Relaxed surfaces of HgMo3Se6 (C2/m)

Miller indices refer to the conventional cell with roughly a = 17.2 Å, b = 3.3 Å, c = 16.0 Å, beta = 96.8°. A slab's termination, or an adsorbate's site, needn't be the most stable one. Unless it was free, the lattice is the bulk crystal's, which may come from another functional.

A (001) slab (2 Hg, 6 Mo and 12 Se atoms), relaxed in r2SCAN+rVV10:
20
Lattice="3.3028 0 0 -1.6514 8.5844 0 0 0 27.2625" pbc="T T F"
Se -0.004 1.822 7.269
Se 1.647 4.685 7.276
Se -0.004 7.543 7.271
Mo 1.647 2.774 8.928
Mo -0.004 5.64 8.933
Mo 1.647 8.498 8.926
Se -0.004 1.818 10.586
Se 1.647 4.68 10.59
Se -0.004 7.55 10.591
Hg 1.651 2.794 13.632
Hg 0 5.791 13.63
Se 1.655 1.034 16.671
Se 0.004 3.904 16.672
Se 1.655 6.766 16.676
Mo 0.004 0.087 18.337
Mo 1.656 2.944 18.329
Mo 0.004 5.81 18.335
Se 1.655 1.042 19.991
Se 0.004 3.9 19.986
Se 1.655 6.762 19.993

A (001) slab (4 Hg, 12 Mo and 24 Se atoms), relaxed in r2SCAN+rVV10:
40
Lattice="3.3028 0 0 0 17.1688 0 0 0 30.4998" pbc="T T F"
Hg 0 11.36 7.27
Hg 1.651 14.343 7.287
Se 1.651 1.017 10.313
Se 0 3.879 10.315
Se 1.651 6.739 10.314
Se 0 9.597 10.311
Se 1.651 12.465 10.308
Se 0 15.326 10.317
Mo 0 0.064 11.973
Mo 1.651 2.925 11.971
Mo 0 5.786 11.972
Mo 1.651 8.647 11.973
Mo 0 11.506 11.966
Mo 1.651 14.371 11.974
Se 1.651 1.018 13.631
Se 0 3.878 13.63
Se 1.651 6.74 13.631
Se 0 9.602 13.63
Se 1.651 12.459 13.626
Se 0 15.323 13.632
Se 0 0.066 16.867
Se 1.651 2.931 16.874
Se 0 5.787 16.87
Se 1.651 8.649 16.869
Se 0 11.511 16.87
Se 1.651 14.372 16.868
Mo 1.651 1.019 18.526
Mo 0 3.884 18.534
Mo 1.651 6.742 18.527
Mo 0 9.603 18.528
Mo 1.651 12.465 18.528
Mo 0 15.325 18.527
Se 0 0.064 20.183
Se 1.651 2.924 20.191
Se 0 5.793 20.189
Se 1.651 8.65 20.185
Se 0 11.511 20.185
Se 1.651 14.373 20.187
Hg 1.651 1.047 23.213
Hg 0 4.03 23.23
